Relaxed structures from a DFT study of Mn on Ga's site at the threading mixed (a+c) dislocation in GaN (P63mc)

They can include metastable forms and reference structures, such as a clean host or a free molecule. Learned potentials proposed many of the starting structures, and made any amorphous part.

The defect in the dipole's cell (Ga335MnN336, charge +2, net moment 2 μB), relaxed in r2SCAN:
672
Lattice="19.2073 -19.3712 2.4399 18.9034 19.3712 -3.2153 0 0 10.3674" pbc="T T T"
N 16.956 11.995 -1.873
N 21.716 9.215 -1.771
N 20.171 11.986 -1.759
N 23.34 11.995 -1.789
N 15.472 14.846 -1.825
N 18.723 14.772 -1.667
Ga 13.681 10.158 -1.555
N 21.919 14.763 -1.639
Ga 28.043 7.469 -1.465
N 17.443 17.578 -1.459
Ga 26.453 10.167 -1.355
N 20.621 17.538 -1.44
Ga 16.898 10.117 -1.279
Ga 15.341 12.944 -1.328
Ga 24.921 7.425 -1.184
Ga 23.304 10.158 -1.173
Ga 24.938 12.915 -1.179
Ga 26.637 4.717 -1.103
Ga 18.554 7.351 -1.139
Ga 21.765 7.389 -1.08
Ga 20.119 10.134 -1.148
Ga 18.575 12.9 -1.134
Ga 21.775 12.907 -1.09
Ga 17.153 15.702 -1.013
Ga 20.345 4.615 -0.908
Ga 23.523 4.649 -0.93
Ga 20.357 15.673 -0.945
Ga 28.587 2.101 -0.805
Ga 35.306 0.994 -0.668
Ga 32.162 1.295 -0.662
Ga 25.454 1.915 -0.688
Ga 19.078 18.455 -0.726
Ga 19.144 1.826 -0.62
Ga 22.301 1.868 -0.628
Ga 30.298 -0.514 -0.514
Ga 21.061 -0.924 -0.294
Ga 24.218 -0.888 -0.324
Ga 27.351 -0.805 -0.347
N 7.073 4.638 -0.284
N 32.552 4.839 -0.319
Ga 12.852 0.543 -0.128
Ga 34.163 3.804 -0.131
N 10.349 4.572 -0.113
N 8.861 7.393 -0.066
Ga 26.215 -3.635 0.015
Ga 9.873 0.841 0.029
Ga 3.553 0.919 0.042
Ga 6.72 0.911 0.036
N 31.326 -4.396 0.122
N 10.525 10.205 0.095
Ga 29.494 -3.579 0.234
N 12.119 7.321 0.219
Ga 16.801 -3.791 0.319
Ga 5.436 3.694 0.257
Ga 8.646 3.664 0.329
N 13.712 4.405 0.408
N 29.564 4.819 0.364
Ga 7.208 6.468 0.45
N 13.724 10.176 0.418
N 27.997 7.473 0.477
Ga 11.921 3.577 0.556
Ga 10.427 6.412 0.638
N 15.331 7.28 0.592
N 26.413 10.184 0.59
N 15.375 12.968 0.64
Ga 31.279 -6.306 0.724
N 12.208 -4.759 0.738
N 16.92 10.122 0.687
Ga 15.404 -6.576 0.842
Ga 31.201 4.102 0.803
N 26.613 4.689 0.84
N 18.571 7.33 0.824
N 24.903 7.418 0.761
N 20.119 10.136 0.809
N 23.285 10.167 0.778
N 18.573 12.92 0.827
N 24.897 12.946 0.77
N 10.65 -7.43 0.901
N 17.134 4.502 0.932
N 21.768 7.375 0.875
Ga 12.083 9.202 0.863
N 21.751 12.929 0.864
N 17.13 15.732 0.948
N 33.475 -1.654 0.984
N 23.535 4.623 1.021
Ga 13.675 6.289 1.018
Ga 29.618 6.627 0.973
N 20.321 15.706 1.012
Ga 13.852 -9.254 1.096
N 28.632 2.023 1.142
N 20.371 4.581 1.052
Ga 28.022 9.282 1.093
Ga 13.7 12.048 1.067
N 7.554 -7.386 1.246
Ga 13.855 -4.04 1.188
Ga 33.117 -3.544 1.23
Ga 15.281 9.171 1.187
N 19.032 18.494 1.228
Ga 12.281 -6.575 1.348
N 9.226 -4.664 1.275
N 35.326 1.042 1.293
N 32.199 1.358 1.273
N 19.17 1.78 1.339
N 22.335 1.835 1.328
N 25.492 1.877 1.268
Ga 26.509 6.535 1.343
Ga 16.938 11.979 1.343
N 30.293 -0.554 1.4
N 16.011 1.632 1.356
Ga 16.958 6.4 1.407
Ga 18.515 9.199 1.404
Ga 24.882 9.251 1.355
Ga 23.34 11.993 1.444
Ga 15.457 14.794 1.381
Ga 10.696 -9.231 1.525
N 6.158 -4.607 1.497
Ga 28.209 3.852 1.466
Ga 23.378 6.482 1.53
Ga 21.721 9.227 1.459
Ga 20.158 11.978 1.467
N 11.196 -1.985 1.57
N 24.247 -0.924 1.63
N 27.375 -0.854 1.602
Ga 15.618 3.506 1.598
Ga 20.197 6.452 1.553
Ga 18.702 14.747 1.555
Ga 21.899 14.747 1.59
N 8.052 -1.85 1.685
N 14.757 -1.373 1.704
N 17.905 -1.057 1.724
N 21.086 -0.964 1.662
Ga 35.141 -0.844 1.721
Ga 18.82 3.653 1.749
Ga 25.144 3.737 1.693
Ga 9.163 -6.503 1.792
N 4.888 -1.832 1.755
Ga 32.113 -0.57 1.846
N 12.831 0.569 1.801
Ga 22.005 3.7 1.774
N 34.138 3.885 1.796
Ga 17.422 17.539 1.766
Ga 20.593 17.514 1.786
Ga 10.829 -3.824 1.856
N 23.038 -3.711 1.942
N 19.878 -3.747 2.02
N 26.246 -3.675 1.976
N 3.58 0.943 1.998
N 6.748 0.938 1.99
N 9.891 0.88 1.982
Ga 23.964 0.95 2.046
Ga 27.138 1.031 1.977
Ga 30.303 1.423 1.973
N 23.061 -14.726 2.116
Ga 7.76 -3.709 2.137
Ga 17.674 0.83 2.107
Ga 20.808 0.911 2.08
Ga 33.827 2.031 2.089
N 19.89 -14.717 2.181
N 24.827 -11.97 2.247
N 21.629 -6.484 2.187
N 24.821 -6.46 2.166
N 29.509 -3.569 2.175
N 5.464 3.717 2.215
N 21.63 -11.978 2.265
N 23.273 -9.224 2.257
N 26.489 -9.201 2.315
N 28.06 -6.405 2.315
N 16.773 -3.879 2.257
Ga 4.625 -3.692 2.252
Ga 29.031 -1.686 2.329
Ga 14.654 0.578 2.25
N 8.681 3.696 2.292
N 16.773 -14.639 2.374
N 18.478 -11.958 2.433
N 20.099 -9.24 2.36
N 18.479 -6.531 2.375
Ga 19.56 -1.881 2.44
Ga 22.719 -1.84 2.382
Ga 25.877 -1.795 2.371
Ga 12.873 -1.394 2.406
Ga 9.694 -1.003 2.386
Ga 6.51 -0.931 2.448
N 7.232 6.486 2.41
Ga 19.587 -18.447 2.508
Ga 16.396 -2.031 2.534
Ga 3.339 -0.924 2.481
N 11.956 3.591 2.517
N 16.944 -9.244 2.627
N 31.11 3.744 2.603
N 10.464 6.427 2.605
Ga 21.468 -15.684 2.715
N 31.344 -6.297 2.7
Ga 21.497 -4.621 2.688
Ga 24.671 -4.586 2.661
Ga 11.556 1.696 2.711
Ga 2.031 1.847 2.722
Ga 5.201 1.85 2.705
Ga 8.374 1.817 2.722
Ga 18.331 -15.67 2.823
Ga 23.223 -12.908 2.847
N 15.344 -11.912 2.771
Ga 23.242 -7.371 2.84
N 15.344 -6.553 2.781
Ga 27.923 -4.507 2.784
N 12.12 9.194 2.836
Ga 20.066 -12.915 2.938
Ga 21.701 -10.151 2.936
Ga 24.876 -10.127 2.907
Ga 26.443 -7.332 2.894
Ga 18.395 -4.678 2.86
Ga 7.093 4.613 2.937
Ga 32.697 4.713 2.91
N 29.577 6.516 2.909
Ga 28.085 -10.116 3.032
N 13.792 -9.229 3.035
Ga 20.096 -7.404 2.952
N 13.726 -3.783 3.01
N 13.738 6.295 2.997
N 27.983 9.235 3.033
N 13.721 12.062 3.04
Ga 18.561 -10.152 3.123
Ga 29.678 -7.279 3.133
Ga 10.353 4.531 3.099
Ga 16.948 -12.867 3.186
Ga 16.978 -7.429 3.242
N 33.114 -3.525 3.187
Ga 8.849 7.377 3.15
N 15.311 9.169 3.159
N 12.203 -11.879 3.251
N 12.217 -6.52 3.288
Ga 15.325 -4.717 3.334
N 26.464 6.489 3.285
N 24.859 9.232 3.302
Ga 10.49 10.188 3.307
N 16.958 11.993 3.311
Ga 31.369 -4.439 3.351
N 28.141 3.768 3.402
N 16.984 6.378 3.373
Ga 12.081 7.296 3.429
N 18.53 9.194 3.365
N 21.716 9.216 3.413
N 20.17 11.988 3.425
N 23.339 11.995 3.395
N 15.483 14.836 3.353
Ga 15.427 -10.119 3.468
N 10.64 -9.199 3.466
N 15.544 3.519 3.533
N 20.188 6.427 3.51
N 23.349 6.449 3.481
N 18.72 14.778 3.518
N 21.917 14.765 3.545
Ga 13.844 -12.745 3.65
N 25.089 3.685 3.641
Ga 13.764 4.421 3.646
Ga 29.775 4.715 3.629
Ga 13.681 10.157 3.628
Ga 13.846 -7.434 3.686
N 9.107 -6.459 3.735
N 35.097 -0.811 3.674
N 18.775 3.622 3.707
N 21.958 3.658 3.728
Ga 28.062 7.44 3.719
N 20.614 17.542 3.744
N 17.424 17.591 3.728
N 10.739 -3.738 3.796
N 32.094 -0.533 3.789
Ga 15.301 7.289 3.802
Ga 26.458 10.158 3.83
Ga 12.27 -10.087 3.905
N 27.067 0.972 3.935
N 30.22 1.306 3.893
Ga 16.899 10.115 3.905
Ga 15.344 12.936 3.857
Ga 12.355 -4.725 3.982
N 20.752 0.862 4.033
N 23.901 0.896 4.001
N 33.821 2.105 4.034
Ga 18.555 7.35 4.045
Ga 24.924 7.425 4
Ga 20.119 10.135 4.036
Ga 23.305 10.159 4.012
Ga 18.575 12.902 4.05
Ga 24.939 12.913 4.005
Ga 10.709 -7.409 4.146
N 7.699 -3.659 4.084
N 17.621 0.79 4.056
Ga 17.092 4.557 4.146
Ga 26.634 4.721 4.086
Ga 21.765 7.39 4.104
Ga 21.775 12.908 4.094
N 4.577 -3.653 4.203
Ga 33.456 -1.726 4.174
N 14.616 0.55 4.183
Ga 17.15 15.708 4.172
Ga 20.356 15.675 4.24
N 22.667 -1.891 4.336
N 25.832 -1.851 4.326
N 28.968 -1.772 4.291
N 12.822 -1.325 4.342
N 9.642 -0.952 4.347
Ga 20.344 4.615 4.276
Ga 23.52 4.65 4.254
N 19.506 -1.936 4.394
N 3.288 -0.883 4.436
N 6.456 -0.886 4.405
Ga 28.565 2.083 4.382
N 19.609 -18.416 4.465
Ga 7.575 -7.385 4.489
Ga 9.249 -4.689 4.519
N 16.39 -2.11 4.484
Ga 35.299 0.982 4.522
Ga 32.122 1.349 4.455
Ga 25.447 1.913 4.491
Ga 19.069 18.458 4.458
N 21.445 -4.661 4.64
N 24.644 -4.621 4.621
Ga 30.321 -0.533 4.607
Ga 15.988 1.714 4.577
Ga 19.143 1.826 4.563
Ga 22.299 1.868 4.555
N 21.488 -15.661 4.668
Ga 6.147 -4.623 4.733
N 11.496 1.782 4.671
N 1.979 1.886 4.677
N 5.156 1.888 4.661
N 8.337 1.863 4.68
N 18.338 -15.639 4.771
N 23.232 -12.892 4.801
N 23.221 -7.386 4.795
N 18.316 -4.735 4.805
N 27.918 -4.557 4.752
Ga 11.146 -2.067 4.801
Ga 27.355 -0.81 4.828
N 32.591 4.795 4.831
N 20.057 -12.899 4.886
N 21.685 -10.149 4.886
N 24.882 -10.124 4.864
N 20.048 -7.424 4.899
N 26.449 -7.347 4.858
Ga 8.017 -1.882 4.911
Ga 14.738 -1.281 4.942
Ga 17.888 -0.993 4.945
Ga 21.061 -0.924 4.889
Ga 24.218 -0.889 4.859
N 7.074 4.639 4.899
N 28.111 -10.116 4.998
Ga 4.857 -1.855 4.984
Ga 34.198 3.807 5.023
N 16.916 -12.847 5.122
N 18.522 -10.152 5.066
N 29.718 -7.292 5.107
Ga 12.852 0.543 5.055
N 10.349 4.572 5.071
N 8.862 7.394 5.117
Ga 18.075 -17.501 5.224
N 16.903 -7.46 5.185
Ga 23.013 -3.678 5.169
Ga 26.212 -3.638 5.198
Ga 9.873 0.842 5.213
Ga 3.553 0.918 5.226
Ga 6.72 0.911 5.22
Ga 23.102 -14.752 5.345
N 15.203 -4.802 5.273
N 31.323 -4.397 5.301
Ga 19.867 -3.707 5.253
N 10.526 10.205 5.278
Ga 19.953 -14.753 5.416
N 15.365 -10.146 5.408
Ga 21.629 -6.459 5.42
Ga 24.803 -6.434 5.393
Ga 29.48 -3.569 5.403
Ga 5.437 3.694 5.441
N 12.12 7.321 5.403
Ga 21.665 -11.988 5.499
Ga 24.839 -11.979 5.473
Ga 23.279 -9.215 5.487
Ga 26.475 -9.196 5.537
Ga 28.021 -6.388 5.535
Ga 16.8 -3.792 5.503
Ga 8.646 3.664 5.513
Ga 16.865 -14.695 5.605
N 13.78 -12.82 5.574
Ga 20.128 -9.232 5.597
N 13.768 -7.47 5.626
Ga 18.503 -6.503 5.617
N 13.712 4.405 5.592
N 29.729 4.67 5.589
Ga 7.209 6.468 5.633
N 13.725 10.175 5.601
Ga 18.538 -11.976 5.671
Ga 11.921 3.577 5.74
N 28.037 7.424 5.656
N 12.21 -10.134 5.844
Ga 10.427 6.413 5.822
N 15.332 7.28 5.775
N 26.429 10.166 5.774
N 15.375 12.97 5.825
Ga 16.996 -9.254 5.872
Ga 31.276 -6.306 5.904
N 12.207 -4.76 5.922
N 24.919 7.409 5.947
N 16.921 10.123 5.871
Ga 15.421 -11.953 6.021
Ga 15.403 -6.578 6.026
Ga 31.384 3.812 6.001
N 26.643 4.677 6.028
N 18.573 7.33 6.009
Ga 12.084 9.202 6.047
N 20.122 10.135 5.993
N 23.291 10.163 5.962
N 18.574 12.92 6.01
N 21.754 12.927 6.048
N 24.903 12.939 5.953
N 10.647 -7.433 6.086
N 33.466 -1.672 6.148
N 17.135 4.502 6.116
Ga 29.665 6.528 6.113
N 21.773 7.374 6.059
N 17.13 15.735 6.132
N 20.374 4.581 6.236
N 23.544 4.621 6.206
Ga 13.675 6.289 6.202
N 20.322 15.706 6.196
Ga 13.851 -9.259 6.277
N 31.96 1.9 6.313
N 28.611 1.972 6.338
Ga 28.04 9.246 6.266
Ga 13.702 12.044 6.251
N 7.554 -7.391 6.432
Ga 13.854 -4.042 6.372
Ga 33.113 -3.594 6.38
N 25.482 1.873 6.449
Ga 15.282 9.171 6.371
N 19.034 18.498 6.411
Ga 12.292 -11.922 6.502
Ga 12.28 -6.577 6.532
N 9.225 -4.665 6.46
N 35.245 1.063 6.493
N 16.01 1.632 6.54
N 19.169 1.78 6.523
N 22.332 1.835 6.512
Ga 26.529 6.524 6.525
Ga 24.89 9.244 6.538
Ga 16.938 11.98 6.528
N 30.331 -0.572 6.556
Ga 28.25 3.822 6.618
Ga 16.959 6.4 6.59
Ga 18.516 9.199 6.587
Ga 21.724 9.225 6.643
Ga 23.343 11.99 6.628
Ga 15.455 14.798 6.57
Ga 10.698 -9.236 6.711
N 6.157 -4.609 6.682
Ga 20.2 6.452 6.736
Ga 23.386 6.48 6.712
Ga 20.16 11.977 6.65
Ga 18.702 14.746 6.738
N 11.195 -1.986 6.755
N 21.086 -0.964 6.846
N 24.248 -0.924 6.814
N 27.375 -0.854 6.782
Ga 15.619 3.506 6.782
Ga 21.9 14.746 6.774
N 8.051 -1.85 6.869
N 4.886 -1.832 6.939
N 14.757 -1.373 6.888
N 17.905 -1.058 6.908
Ga 35.118 -0.835 6.91
Ga 18.821 3.653 6.933
Ga 25.157 3.736 6.874
Ga 9.163 -6.505 6.976
Ga 10.828 -3.824 7.04
N 12.83 0.569 6.985
Ga 22.01 3.701 6.957
N 34.116 3.943 6.967
Ga 17.429 17.54 6.95
Ga 20.595 17.514 6.971
N 23.038 -3.711 7.125
Ga 32.044 -0.902 7.117
Ga 30.258 1.304 7.126
N 18.019 -17.457 7.182
N 19.878 -3.747 7.204
N 26.244 -3.676 7.16
N 3.571 0.944 7.182
N 6.745 0.938 7.174
N 9.89 0.88 7.166
Ga 23.958 0.95 7.231
Ga 27.112 1.026 7.17
N 23.065 -14.726 7.3
Ga 7.759 -3.709 7.321
N 29.499 -3.552 7.342
Ga 17.674 0.83 7.291
Ga 20.806 0.912 7.264
Ga 33.736 2.093 7.254
N 19.9 -14.718 7.365
N 21.633 -11.977 7.449
N 24.829 -11.97 7.431
N 23.273 -9.224 7.441
N 21.629 -6.484 7.371
N 24.822 -6.46 7.35
N 16.772 -3.88 7.441
Ga 4.625 -3.692 7.436
Ga 14.653 0.577 7.434
N 5.461 3.717 7.399
N 16.804 -14.637 7.546
N 20.1 -9.24 7.543
N 26.49 -9.2 7.499
N 28.062 -6.402 7.5
Ga 29.002 -1.691 7.52
N 8.68 3.696 7.475
N 18.485 -11.957 7.615
N 18.479 -6.532 7.559
Ga 19.56 -1.882 7.624
Ga 22.719 -1.841 7.565
Ga 25.874 -1.798 7.554
Ga 12.873 -1.394 7.59
Ga 9.694 -1.004 7.57
Ga 6.509 -0.931 7.632
N 7.232 6.486 7.593
Ga 19.587 -18.451 7.693
Ga 16.395 -2.032 7.717
Ga 3.336 -0.923 7.665
N 11.956 3.591 7.701
N 16.944 -9.247 7.813
Ga 24.67 -4.587 7.845
N 10.464 6.427 7.788
Ga 21.473 -15.685 7.899
N 31.346 -6.299 7.882
Ga 21.497 -4.621 7.872
Ga 11.555 1.696 7.894
Ga 2.02 1.848 7.906
Ga 5.196 1.85 7.889
Ga 8.372 1.817 7.906
N 31.23 4.074 7.932
Ga 18.342 -15.673 8.004
Ga 23.224 -12.908 8.031
N 15.347 -11.925 7.962
Ga 23.242 -7.371 8.024
N 15.343 -6.556 7.965
Ga 18.395 -4.679 8.044
Ga 27.926 -4.504 7.966
N 12.12 9.194 8.02
Ga 20.07 -12.915 8.12
Ga 21.702 -10.151 8.119
Ga 24.877 -10.127 8.091
Ga 20.096 -7.404 8.135
Ga 26.444 -7.33 8.078
Ga 7.092 4.613 8.121
N 29.549 6.569 8.054
Ga 28.085 -10.116 8.216
N 13.792 -9.236 8.217
N 13.726 -3.786 8.194
Mn 32.756 4.786 8.161
N 13.738 6.295 8.18
N 27.978 9.251 8.209
N 13.721 12.062 8.224
Ga 18.562 -10.152 8.305
Ga 29.678 -7.279 8.318
N 33.114 -3.523 8.35
Ga 10.353 4.531 8.283
Ga 8.849 7.377 8.334
N 15.311 9.169 8.343
Ga 16.956 -12.87 8.362
N 12.233 -11.907 8.445
Ga 16.977 -7.432 8.425
N 12.217 -6.525 8.472
Ga 15.325 -4.72 8.517
N 26.466 6.488 8.471
N 18.529 9.195 8.549
N 24.86 9.231 8.485
Ga 10.491 10.189 8.49
Ga 15.423 -10.133 8.645
Ga 31.393 -4.454 8.552
N 28.154 3.761 8.555
N 16.984 6.378 8.556
Ga 12.08 7.296 8.612
N 10.65 -9.214 8.651
N 15.544 3.519 8.717
N 20.188 6.427 8.693
N 23.349 6.448 8.663
Ga 13.854 -12.832 8.796
N 25.094 3.683 8.822
Ga 13.764 4.421 8.83
Ga 29.681 4.836 8.822
Ga 13.846 -7.441 8.868
N 9.11 -6.466 8.919
N 35.102 -0.803 8.857
N 18.776 3.622 8.89
N 21.96 3.657 8.911
N 10.739 -3.741 8.98
N 32.087 -0.576 8.967
Ga 15.301 7.289 8.986
Ga 12.277 -10.111 9.084
N 27.084 0.982 9.126
N 30.277 1.353 9.07
Ga 12.355 -4.729 9.165
N 17.622 0.791 9.24
N 20.754 0.862 9.217
N 23.907 0.898 9.186
N 33.796 2.116 9.207
Ga 10.712 -7.42 9.328
N 7.701 -3.662 9.268
Ga 17.093 4.557 9.329
N 4.579 -3.656 9.387
Ga 33.49 -1.725 9.409
N 14.616 0.55 9.367
N 22.668 -1.891 9.519
N 25.833 -1.847 9.508
N 28.966 -1.751 9.465
N 12.823 -1.326 9.526
N 9.643 -0.953 9.531
N 19.507 -1.936 9.578
N 3.29 -0.884 9.619
N 6.457 -0.887 9.588
N 19.583 -18.411 9.651
Ga 7.582 -7.397 9.67
Ga 9.251 -4.693 9.702
N 16.391 -2.11 9.668
N 21.446 -4.66 9.824
N 24.646 -4.619 9.805
Ga 15.989 1.714 9.761
N 5.156 1.888 9.844
N 21.481 -15.661 9.852
Ga 6.15 -4.628 9.916
N 27.925 -4.55 9.937
N 11.496 1.782 9.855
N 1.979 1.888 9.86
N 8.337 1.863 9.863
N 18.323 -15.635 9.956
N 23.232 -12.893 9.985
N 24.883 -10.123 10.048
N 23.222 -7.386 9.979
N 26.45 -7.345 10.041
N 18.316 -4.735 9.988
Ga 11.146 -2.069 9.984
N 20.058 -12.9 10.069
N 21.685 -10.149 10.07
N 20.048 -7.423 10.082
Ga 8.018 -1.884 10.095
Ga 14.738 -1.28 10.126
Ga 17.888 -0.992 10.129
N 28.112 -10.115 10.181
Ga 4.859 -1.856 10.167
N 16.923 -12.841 10.306
N 18.522 -10.151 10.25
N 29.72 -7.291 10.291
Ga 18.043 -17.494 10.407
N 16.903 -7.46 10.368
Ga 19.868 -3.707 10.437
Ga 23.014 -3.677 10.353
Ga 23.098 -14.752 10.53
N 15.204 -4.801 10.456
Ga 19.947 -14.752 10.6
N 15.36 -10.146 10.588
Ga 21.629 -6.458 10.603
Ga 24.803 -6.433 10.577
Ga 21.666 -11.989 10.682
Ga 24.839 -11.979 10.657
Ga 23.28 -9.214 10.671
Ga 26.475 -9.195 10.721
Ga 28.023 -6.387 10.719
Ga 16.86 -14.683 10.798
N 13.788 -12.842 10.775
Ga 20.129 -9.231 10.781
N 13.769 -7.469 10.809
Ga 18.503 -6.503 10.8
Ga 18.544 -11.973 10.856
N 12.216 -10.129 11.025
Ga 16.996 -9.252 11.053
Ga 15.443 -11.941 11.202
Ga 12.266 -11.909 11.683
N 18.018 -17.449 12.359
